Relaxed structures: P-3m1 BaMg2Bi2(0001) on Fd-3m Ge(111)

3 cells of BaMg2Bi2(0001) on 4 of Ge(111), with [01-10] along [10-1]; the film is strained by −5.0% and −5.0% in the plane and +3.8% along its normal. The learned potential PET-MAD placed the film on the substrate, for up to three pairs of terminations. DFT then relaxed up to 6 Å on each side of the interface, with the rest of the substrate held and the rest of the film rigid, and the same atoms of each slab alone.

The interface (9 Ba, 18 Bi, 56 Ge, 4 H and 18 Mg atoms), relaxed in r2SCAN+rVV10:
105
Lattice="8.0016 0 0 -4.0008 6.9296 0 0 0 61.44" pbc="T T F"
H 2.011 1.156 6.675
H 6.012 1.156 6.675
H 0.01 4.621 6.675
H 4.011 4.621 6.675
Ge 2.009 1.157 8.216
Ge 6.01 1.157 8.216
Ge 0.009 4.622 8.216
Ge 4.01 4.622 8.216
Ge 0.008 2.312 8.995
Ge 4.009 2.312 8.995
Ge -1.992 5.776 8.995
Ge 2.008 5.776 8.995
Ge 0.007 2.311 11.44
Ge 4.008 2.311 11.44
Ge -1.993 5.775 11.44
Ge 2.008 5.775 11.44
Ge 0.007 0.001 12.262
Ge 4.008 0.001 12.262
Ge -1.993 3.465 12.262
Ge 2.007 3.465 12.262
Ge 0 0 14.712
Ge 4.001 0 14.712
Ge -2 3.465 14.712
Ge 2 3.465 14.712
Ge 2 1.155 15.528
Ge 6.001 1.155 15.528
Ge 0 4.62 15.528
Ge 4.001 4.62 15.528
Ge 2 1.155 17.978
Ge 6.001 1.155 17.978
Ge 0 4.62 17.978
Ge 4.001 4.62 17.978
Ge 0 2.31 18.795
Ge 4.001 2.31 18.795
Ge -2 5.775 18.795
Ge 2 5.775 18.795
Ge 0 2.31 21.245
Ge 4.001 2.31 21.245
Ge -2 5.775 21.245
Ge 2 5.775 21.245
Ge 0 0 22.061
Ge 4.001 0 22.061
Ge -2 3.465 22.061
Ge 2 3.465 22.061
Ge 0.011 0.006 24.521
Ge 5.993 3.445 24.524
Ge 1.983 3.478 24.522
Ge -0.008 6.925 24.534
Ge 6 1.137 25.346
Ge 1.998 1.176 25.341
Ge 3.987 4.626 25.307
Ge -0.03 4.619 25.357
Ge 2.05 1.129 27.809
Ge 5.971 1.113 27.823
Ge -0.031 4.638 27.839
Ge 4.019 4.602 27.768
Ge 0.004 2.286 28.608
Ge 2.019 5.737 28.621
Ge 4.004 2.326 28.657
Ge -2.037 5.767 28.678
Mg 5.08 2.365 31.105
Mg 1.462 4.789 31.095
Mg -2.596 6.708 31.116
Bi -0.021 2.31 31.426
Bi -0.003 6.922 32.204
Bi 3.969 4.624 32.357
Ba 6.677 0.094 34.327
Ba 2.584 2.288 34.341
Ba -1.298 4.577 34.34
Bi 1.319 0.007 36.614
Bi 5.32 2.317 36.614
Bi 1.319 4.627 36.614
Mg 3.987 0.007 37.638
Mg -0.014 2.317 37.638
Mg 3.986 4.627 37.638
Mg 1.318 0.005 39.59
Mg 5.318 2.315 39.59
Mg 1.318 4.625 39.59
Bi 3.986 0.007 40.614
Bi -0.015 2.317 40.614
Bi 3.986 4.626 40.614
Ba 6.654 0.007 42.896
Ba 2.653 2.317 42.896
Ba -1.348 4.627 42.896
Bi 1.319 0.007 45.178
Bi 5.32 2.317 45.178
Bi 1.319 4.627 45.178
Mg 3.987 0.007 46.202
Mg -0.014 2.317 46.202
Mg 3.986 4.627 46.202
Mg 1.318 0.005 48.155
Mg 5.318 2.315 48.155
Mg 1.318 4.625 48.155
Bi 3.986 0.007 49.179
Bi -0.015 2.317 49.179
Bi 3.986 4.626 49.179
Ba 6.655 0.009 51.474
Ba 2.654 2.319 51.474
Ba -1.347 4.629 51.474
Bi 1.317 0.005 53.845
Bi 5.318 2.315 53.845
Bi 1.317 4.625 53.845
Mg 3.982 0.007 54.594
Mg -0.019 2.317 54.594
Mg 3.982 4.627 54.594

The strained slab of P-3m1 BaMg2Bi2(0001) alone (9 Ba, 18 Bi and 18 Mg atoms), relaxed in r2SCAN+rVV10:
45
Lattice="8.0016 0 0 -4.0008 6.9296 0 0 0 38.4" pbc="T T F"
Mg 5.316 2.291 7.501
Mg 1.314 4.599 7.502
Mg -2.687 6.911 7.5
Bi -0.018 6.909 8.245
Bi -0.018 2.289 8.255
Bi 3.983 4.599 8.254
Ba 2.648 2.293 10.623
Ba -1.351 4.603 10.622
Ba 2.65 6.915 10.622
Bi 5.316 2.297 12.92
Bi 1.315 4.607 12.92
Bi -2.685 6.917 12.92
Mg -0.018 2.296 13.944
Mg 3.983 4.606 13.944
Mg -0.018 6.916 13.944
Mg 5.314 2.295 15.896
Mg 1.314 4.605 15.896
Mg -2.687 6.915 15.896
Bi -0.019 2.296 16.92
Bi 3.982 4.606 16.92
Bi -0.019 6.916 16.92
Ba 2.649 2.296 19.202
Ba -1.352 4.606 19.202
Ba 2.649 6.916 19.202
Bi 5.316 2.297 21.484
Bi 1.315 4.607 21.484
Bi -2.685 6.917 21.484
Mg -0.018 2.296 22.508
Mg 3.983 4.606 22.508
Mg -0.018 6.916 22.508
Mg 5.314 2.295 24.461
Mg 1.314 4.605 24.461
Mg -2.687 6.915 24.461
Bi -0.019 2.296 25.485
Bi 3.982 4.606 25.485
Bi -0.019 6.916 25.485
Ba 2.65 2.299 27.78
Ba -1.351 4.609 27.78
Ba 2.65 6.918 27.78
Bi 5.314 2.295 30.151
Bi 1.313 4.605 30.151
Bi -2.688 6.915 30.151
Mg -0.023 2.297 30.9
Mg 3.978 4.607 30.9
Mg -0.023 6.916 30.9
